Relaxed structures: CdTe/Zn0.25Mg0.75Te on Cd0.6875Mg0.3125Te(001)

Each layer is strained to the substrate's lattice, and an alloy is one quasirandom cell.

Bulk Zn0.25Mg0.75Te, strained in its (001) plane (12 Mg, 16 Te and 4 Zn atoms), relaxed in r2SCAN+rVV10:
32
Lattice="9.1981 0 0 0 9.1981 0 0 0 12.3428" pbc="T T T"
Zn 0.041 0.027 0.8
Mg 4.547 0.005 0.797
Mg 0.056 4.597 0.797
Mg 4.546 4.596 0.797
Te 6.975 0.011 2.23
Te 6.901 4.593 2.281
Te 2.214 0.002 2.375
Te 2.299 4.6 2.447
Zn 2.277 2.278 3.839
Mg 6.904 2.295 3.829
Zn 2.273 6.92 3.834
Mg 6.903 6.905 3.828
Te 0.076 2.297 5.33
Te 4.513 2.29 5.306
Te 0.081 6.898 5.346
Te 4.502 6.908 5.319
Mg 0.054 0.005 6.919
Mg 4.549 0.005 6.916
Mg 0.056 4.591 6.918
Mg 4.544 4.594 6.916
Te 6.903 0.002 8.438
Te 6.908 4.597 8.451
Te 2.303 0.074 8.561
Te 2.291 4.505 8.587
Mg 6.948 6.906 10.043
Zn 2.277 2.271 10.076
Mg 6.902 2.293 10.053
Mg 2.299 6.902 10.057
Te 4.509 2.298 11.541
Te 0.083 2.225 11.601
Te 4.616 6.898 11.584
Te 0.029 6.988 11.667

A superlattice of the two layers (24 Cd, 17 Mg, 48 Te and 7 Zn atoms), relaxed in r2SCAN:
96
Lattice="9.198 0 0 0 9.198 0 0 0 38.1946" pbc="T T T"
Cd 4.564 4.605 0.744
Cd 0.032 4.604 0.792
Cd 0.031 9.194 0.8
Cd 4.567 9.194 0.782
Te 6.884 4.6 2.384
Te 6.893 9.197 2.402
Te 2.312 4.602 2.457
Te 2.305 9.195 2.472
Cd 2.305 2.303 4.1
Cd 6.896 2.304 4.055
Cd 2.305 6.894 4.105
Cd 6.896 6.894 4.057
Te 4.613 2.3 5.731
Te 9.187 2.301 5.724
Te 4.614 6.898 5.733
Te 9.186 6.896 5.726
Cd 4.606 0 7.382
Cd 9.195 0 7.378
Cd 4.606 4.598 7.381
Cd 9.195 4.598 7.378
Te 2.302 -0.001 9.027
Te 6.901 -0.001 9.035
Te 2.302 4.598 9.023
Te 6.901 4.598 9.031
Cd 2.307 2.302 10.678
Cd 6.899 2.301 10.681
Cd 2.307 6.895 10.679
Cd 6.899 6.895 10.681
Te 0.003 2.304 12.322
Te 4.604 2.31 12.336
Te 0.003 6.893 12.323
Te 4.604 6.887 12.336
Cd 4.609 0 13.969
Cd 9.196 0 13.961
Cd 4.61 4.598 14.011
Cd 9.197 4.598 13.979
Te 2.3 0.001 15.595
Te 6.907 0.001 15.62
Te 2.288 4.599 15.639
Te 6.92 4.599 15.663
Cd 2.28 2.279 17.265
Cd 6.927 2.28 17.298
Cd 2.277 6.92 17.263
Cd 6.932 6.919 17.299
Te 4.587 2.3 18.903
Te 4.586 6.9 18.895
Te 0.022 2.218 18.979
Te 0.023 6.996 18.977
Zn 0.032 0.013 20.487
Mg 0.032 4.61 20.458
Mg 4.564 4.604 20.461
Mg 4.573 9.195 20.457
Te 6.972 9.188 21.919
Te 6.898 4.612 21.973
Te 2.226 9.194 22.031
Te 2.294 4.604 22.093
Zn 2.273 2.281 23.494
Mg 6.906 2.289 23.49
Zn 2.273 6.916 23.509
Mg 6.908 6.911 23.531
Te 0.07 2.299 24.995
Te 4.512 2.29 24.965
Te 0.085 6.897 25.039
Te 4.499 6.906 25.008
Mg 0.045 0.019 26.592
Mg 4.547 0.019 26.582
Mg 0.044 4.578 26.599
Mg 4.539 4.578 26.588
Te 6.894 0.001 28.102
Te 6.896 4.596 28.125
Te 2.298 0.075 28.224
Te 2.285 4.511 28.254
Zn 2.277 2.274 29.738
Mg 6.904 2.283 29.709
Mg 2.288 6.908 29.723
Mg 6.918 6.912 29.709
Te 4.513 2.297 31.2
Te 0.077 2.225 31.259
Te 4.597 6.897 31.261
Te 0.01 6.98 31.322
Zn 0.04 0.024 32.797
Mg 4.556 0.014 32.801
Mg 0.045 4.589 32.798
Mg 4.547 4.582 32.805
Te 6.977 0.022 34.23
Te 6.898 4.583 34.293
Te 2.215 0.004 34.376
Te 2.291 4.597 34.452
Zn 2.271 2.277 35.85
Mg 6.911 2.285 35.846
Zn 2.27 6.922 35.841
Mg 6.912 6.917 35.808
Te 0.074 2.296 37.349
Te 4.512 2.281 37.304
Te 0.066 6.903 37.333
Te 4.519 6.92 37.286
